Relaxed structures: PtAl2 with Ga on 6 of 14 Al sites

The cell and atoms relaxed within their starting symmetry. The learned potential PET-MAD chose the sites of any additives.

The crystal (Al8Ga6Pt7), relaxed in r2SCAN:
{"group": "R-3", "cell": {"a": 11.057, "c": 10.258}, "sites": [["Al", "6c", 0, 0, 0.2491], ["Al", "18f", 0.0478, 0.2376, 0.9173], ["Ga", "18f", 0.0471, 0.2384, 0.4161], ["Pt", "3b", 0, 0, 0.5], ["Pt", "18f", 0.0456, 0.2353, 0.1652]]}
